Relaxed structures from a DFT study of MoOBr3 adsorbed on Mo(321)

They can include metastable forms and reference structures, such as a clean host or a free molecule. Learned potentials proposed many of the starting structures, and made any amorphous part.

A slab (Br3Mo67O), relaxed in rev-vdW-DF2 with the first 30 atoms held:
71
Lattice="9.9571 0 0 -1.9914 11.1768 0 0 0 25" pbc="T T F"
Mo 0 0 6
Mo 7.966 1.863 6
Mo 5.974 3.726 6
Mo 3.983 5.588 6
Mo 1.991 7.451 6
Mo 0 9.314 6
Mo 2.987 0.532 6.841
Mo 0.996 2.395 6.841
Mo 8.961 4.258 6.841
Mo 6.97 6.121 6.841
Mo 4.978 7.983 6.841
Mo 2.987 9.846 6.841
Mo 5.974 1.065 7.683
Mo 3.983 2.927 7.683
Mo 1.991 4.79 7.683
Mo 0 6.653 7.683
Mo 7.966 8.516 7.683
Mo 5.974 10.379 7.683
Mo 8.961 1.597 8.525
Mo 6.97 3.46 8.525
Mo 4.978 5.322 8.525
Mo 2.987 7.185 8.525
Mo 0.996 9.048 8.525
Mo -0.996 10.911 8.525
Mo 3.983 0.266 9.366
Mo 1.991 2.129 9.366
Mo 0 3.992 9.366
Mo 7.966 5.854 9.366
Mo 5.974 7.717 9.366
Mo 3.983 9.58 9.366
Mo 6.981 0.801 10.215
Mo 4.998 2.66 10.217
Mo 3.002 4.522 10.192
Mo 1.017 6.389 10.218
Mo -0.984 8.25 10.209
Mo 6.987 10.119 10.216
Mo 2.029 8.757 11.048
Mo 0.028 1.321 11.086
Mo 8.011 3.171 11.092
Mo 6.024 5.031 11.068
Mo 4.028 6.894 11.064
Mo 0.036 10.625 11.07
Mo 2.988 1.861 11.861
Mo 1.043 3.709 11.888
Mo -0.938 5.576 11.889
Mo 6.997 7.469 11.915
Mo 4.978 9.299 11.857
Mo 3.006 11.164 11.914
Mo 1.998 6.098 12.743
Mo 7.971 0.433 12.761
Mo 5.999 2.306 12.798
Mo 4.011 4.253 12.754
Mo 0.013 7.981 12.763
Mo 7.959 9.823 12.76
Mo 0.962 1.122 13.481
Mo 7.006 4.929 13.517
Mo 4.962 6.681 13.53
Mo 2.986 8.543 13.458
Mo 0.959 10.38 13.459
Mo 8.888 2.9 13.57
Mo 0.012 5.309 14.204
Mo 3.921 1.57 14.289
Mo 2.035 3.439 14.32
Mo 8.018 7.157 14.294
Mo 5.935 9.032 14.334
Mo 4.001 10.805 14.308
O 6.939 3.163 14.557
Mo 5.029 3.932 14.992
Br 3.05 4.69 16.445
Br 5.181 0.842 16.473
Br 7.126 8.274 16.493

A slab (Br3Mo67O), relaxed in rev-vdW-DF2 with the first 30 atoms held:
71
Lattice="9.9571 0 0 -1.9914 11.1768 0 0 0 25" pbc="T T F"
Mo 0 0 6
Mo 7.966 1.863 6
Mo 5.974 3.726 6
Mo 3.983 5.588 6
Mo 1.991 7.451 6
Mo 0 9.314 6
Mo 2.987 0.532 6.841
Mo 0.996 2.395 6.841
Mo 8.961 4.258 6.841
Mo 6.97 6.121 6.841
Mo 4.978 7.983 6.841
Mo 2.987 9.846 6.841
Mo 5.974 1.065 7.683
Mo 3.983 2.927 7.683
Mo 1.991 4.79 7.683
Mo 0 6.653 7.683
Mo 7.966 8.516 7.683
Mo 5.974 10.379 7.683
Mo 8.961 1.597 8.525
Mo 6.97 3.46 8.525
Mo 4.978 5.322 8.525
Mo 2.987 7.185 8.525
Mo 0.996 9.048 8.525
Mo -0.996 10.911 8.525
Mo 3.983 0.266 9.366
Mo 1.991 2.129 9.366
Mo 0 3.992 9.366
Mo 7.966 5.854 9.366
Mo 5.974 7.717 9.366
Mo 3.983 9.58 9.366
Mo 6.996 0.806 10.198
Mo 4.992 2.657 10.209
Mo 3.015 4.507 10.196
Mo 0.995 6.383 10.197
Mo -0.98 8.242 10.228
Mo 7 10.11 10.228
Mo 0.056 1.298 11.068
Mo 8.004 3.176 11.058
Mo 6.01 5.051 11.076
Mo 4.022 6.9 11.05
Mo 2.033 8.749 11.06
Mo 0.047 10.6 11.098
Mo 3.018 1.845 11.904
Mo 1.01 3.679 11.888
Mo -0.975 5.592 11.895
Mo 6.99 7.454 11.907
Mo 5.033 9.32 11.871
Mo 3.025 11.163 11.9
Mo 6.001 2.382 12.748
Mo 2.019 6.029 12.663
Mo 8.014 0.532 12.751
Mo 4.012 4.233 12.766
Mo 0.012 7.949 12.846
Mo 7.992 9.808 12.792
Mo 1.008 1.074 13.503
Mo 8.943 2.939 13.488
Mo 6.957 4.776 13.467
Mo 3.014 8.556 13.496
Mo 4.926 6.651 13.569
Mo 0.992 10.454 13.573
Mo 3.97 1.567 14.247
Mo 5.883 9.156 14.237
Mo 4.013 10.957 14.231
Mo 2.087 3.432 14.314
Mo -0.06 5.263 14.254
Mo 7.853 7.077 14.347
O 1.215 8.6 14.569
Mo 1.937 6.69 15.04
Br 5.805 7.279 16.103
Br 2.782 4.713 16.523
Br -0.474 6.634 16.472

A slab (Br3Mo67O), relaxed in rev-vdW-DF2 with the first 30 atoms held:
71
Lattice="9.9571 0 0 -1.9914 11.1768 0 0 0 25" pbc="T T F"
Mo 0 0 6
Mo 7.966 1.863 6
Mo 5.974 3.726 6
Mo 3.983 5.588 6
Mo 1.991 7.451 6
Mo 0 9.314 6
Mo 2.987 0.532 6.841
Mo 0.996 2.395 6.841
Mo 8.961 4.258 6.841
Mo 6.97 6.121 6.841
Mo 4.978 7.983 6.841
Mo 2.987 9.846 6.841
Mo 5.974 1.065 7.683
Mo 3.983 2.927 7.683
Mo 1.991 4.79 7.683
Mo 0 6.653 7.683
Mo 7.966 8.516 7.683
Mo 5.974 10.379 7.683
Mo 8.961 1.597 8.525
Mo 6.97 3.46 8.525
Mo 4.978 5.322 8.525
Mo 2.987 7.185 8.525
Mo 0.996 9.048 8.525
Mo -0.996 10.911 8.525
Mo 3.983 0.266 9.366
Mo 1.991 2.129 9.366
Mo 0 3.992 9.366
Mo 7.966 5.854 9.366
Mo 5.974 7.717 9.366
Mo 3.983 9.58 9.366
Mo 6.99 0.785 10.201
Mo 4.988 2.656 10.202
Mo 3 4.523 10.218
Mo 1.02 6.384 10.22
Mo -0.968 8.246 10.217
Mo 6.997 10.112 10.208
Mo 0.032 1.33 11.077
Mo 8.003 3.182 11.061
Mo 6.007 5.028 11.054
Mo 4.019 6.888 11.062
Mo 2.045 8.755 11.069
Mo 0.048 10.621 11.075
Mo 2.997 1.859 11.891
Mo 0.999 3.721 11.864
Mo -0.945 5.568 11.909
Mo 7.012 7.441 11.894
Mo 5.022 9.284 11.891
Mo 2.999 11.152 11.924
Mo 8 0.502 12.743
Mo 5.98 2.364 12.7
Mo 3.954 4.2 12.771
Mo 2.014 6.093 12.778
Mo 0.042 7.985 12.773
Mo 7.999 9.833 12.756
Mo 1.016 1.119 13.477
Mo 6.968 4.791 13.484
Mo 4.946 6.705 13.507
Mo 3.003 8.512 13.493
Mo 0.982 10.39 13.485
Mo 8.928 2.914 13.627
Mo 0.012 5.303 14.211
Mo 7.935 7.214 14.203
Mo 5.96 9.082 14.244
Mo 2.008 3.46 14.319
Mo 4.057 10.907 14.276
Mo 3.923 1.569 14.369
Mo 5.922 3.119 15.184
O 5.589 1.132 15.575
Br 6.122 5.724 15.903
Br 8.336 2.783 16.215
Br 3.416 3.103 16.538

A slab (Br3Mo67O), relaxed in rev-vdW-DF2 with the first 30 atoms held:
71
Lattice="9.9571 0 0 -1.9914 11.1768 0 0 0 25" pbc="T T F"
Mo 0 0 6
Mo 7.966 1.863 6
Mo 5.974 3.726 6
Mo 3.983 5.588 6
Mo 1.991 7.451 6
Mo 0 9.314 6
Mo 2.987 0.532 6.841
Mo 0.996 2.395 6.841
Mo 8.961 4.258 6.841
Mo 6.97 6.121 6.841
Mo 4.978 7.983 6.841
Mo 2.987 9.846 6.841
Mo 5.974 1.065 7.683
Mo 3.983 2.927 7.683
Mo 1.991 4.79 7.683
Mo 0 6.653 7.683
Mo 7.966 8.516 7.683
Mo 5.974 10.379 7.683
Mo 8.961 1.597 8.525
Mo 6.97 3.46 8.525
Mo 4.978 5.322 8.525
Mo 2.987 7.185 8.525
Mo 0.996 9.048 8.525
Mo -0.996 10.911 8.525
Mo 3.983 0.266 9.366
Mo 1.991 2.129 9.366
Mo 0 3.992 9.366
Mo 7.966 5.854 9.366
Mo 5.974 7.717 9.366
Mo 3.983 9.58 9.366
Mo 6.999 0.786 10.201
Mo 4.987 2.664 10.201
Mo 3.015 4.519 10.219
Mo 1.023 6.378 10.224
Mo -0.97 8.242 10.21
Mo 6.995 10.114 10.211
Mo 0.035 1.328 11.082
Mo 8.019 3.189 11.062
Mo 6.01 5.023 11.07
Mo 4.02 6.882 11.071
Mo 2.044 8.748 11.061
Mo 0.037 10.618 11.069
Mo 2.991 1.849 11.862
Mo 1.038 3.722 11.911
Mo -0.943 5.576 11.912
Mo 7.009 7.446 11.895
Mo 5.016 9.305 11.908
Mo 3.009 11.134 11.894
Mo 6.022 2.329 12.677
Mo 8.005 0.505 12.759
Mo 2.026 6.102 12.783
Mo 0.03 7.989 12.769
Mo 7.986 9.832 12.757
Mo 4.026 4.217 12.859
Mo 1.004 1.097 13.479
Mo 6.989 4.817 13.497
Mo 4.969 6.742 13.496
Mo 2.985 8.55 13.502
Mo 0.97 10.341 13.485
Mo 8.942 2.902 13.631
Mo 3.951 1.512 14.248
Mo 0.028 5.304 14.23
Mo 7.937 7.222 14.21
Mo 1.916 3.483 14.285
Mo 5.938 9.111 14.262
Mo 3.979 10.887 14.307
O 3.915 3.488 14.979
Mo 5.957 3.038 15.059
Br 6.076 5.756 15.89
Br 8.297 2.746 16.186
Br 5.114 0.719 16.586

A slab (Br3Mo67O), relaxed in rev-vdW-DF2 with the first 30 atoms held:
71
Lattice="9.9571 0 0 -1.9914 11.1768 0 0 0 25" pbc="T T F"
Mo 0 0 6
Mo 7.966 1.863 6
Mo 5.974 3.726 6
Mo 3.983 5.588 6
Mo 1.991 7.451 6
Mo 0 9.314 6
Mo 2.987 0.532 6.841
Mo 0.996 2.395 6.841
Mo 8.961 4.258 6.841
Mo 6.97 6.121 6.841
Mo 4.978 7.983 6.841
Mo 2.987 9.846 6.841
Mo 5.974 1.065 7.683
Mo 3.983 2.927 7.683
Mo 1.991 4.79 7.683
Mo 0 6.653 7.683
Mo 7.966 8.516 7.683
Mo 5.974 10.379 7.683
Mo 8.961 1.597 8.525
Mo 6.97 3.46 8.525
Mo 4.978 5.322 8.525
Mo 2.987 7.185 8.525
Mo 0.996 9.048 8.525
Mo -0.996 10.911 8.525
Mo 3.983 0.266 9.366
Mo 1.991 2.129 9.366
Mo 0 3.992 9.366
Mo 7.966 5.854 9.366
Mo 5.974 7.717 9.366
Mo 3.983 9.58 9.366
Mo 6.981 0.799 10.208
Mo 4.996 2.668 10.217
Mo 2.999 4.526 10.215
Mo 1.015 6.386 10.218
Mo -0.981 8.248 10.192
Mo 6.992 10.114 10.218
Mo 0.038 1.305 11.048
Mo 8.002 3.174 11.07
Mo 6.002 5.046 11.086
Mo 4.028 6.896 11.093
Mo 2.042 8.757 11.068
Mo 0.045 10.62 11.064
Mo 5.005 0.018 11.915
Mo 2.986 1.848 11.857
Mo 1.014 3.713 11.914
Mo -0.995 5.587 11.861
Mo 7.017 7.434 11.888
Mo 5.036 9.302 11.889
Mo 7.973 9.824 12.743
Mo 7.978 0.53 12.764
Mo 5.968 2.372 12.76
Mo 3.988 4.158 12.761
Mo 2.015 6.032 12.798
Mo 0.028 7.979 12.754
Mo 0.994 1.091 13.459
Mo 8.925 2.928 13.459
Mo 6.936 4.847 13.481
Mo 3.022 8.655 13.518
Mo 0.978 10.408 13.53
Mo 4.905 6.626 13.571
Mo 5.986 9.034 14.203
Mo 3.944 1.579 14.334
Mo 2.01 3.353 14.308
Mo -0.062 5.295 14.288
Mo 8.009 7.166 14.32
Mo 4.034 10.883 14.294
O 2.957 6.888 14.557
Mo 1.047 7.658 14.992
Br -0.933 8.414 16.446
Br 5.135 0.824 16.494
Br 1.201 4.57 16.472
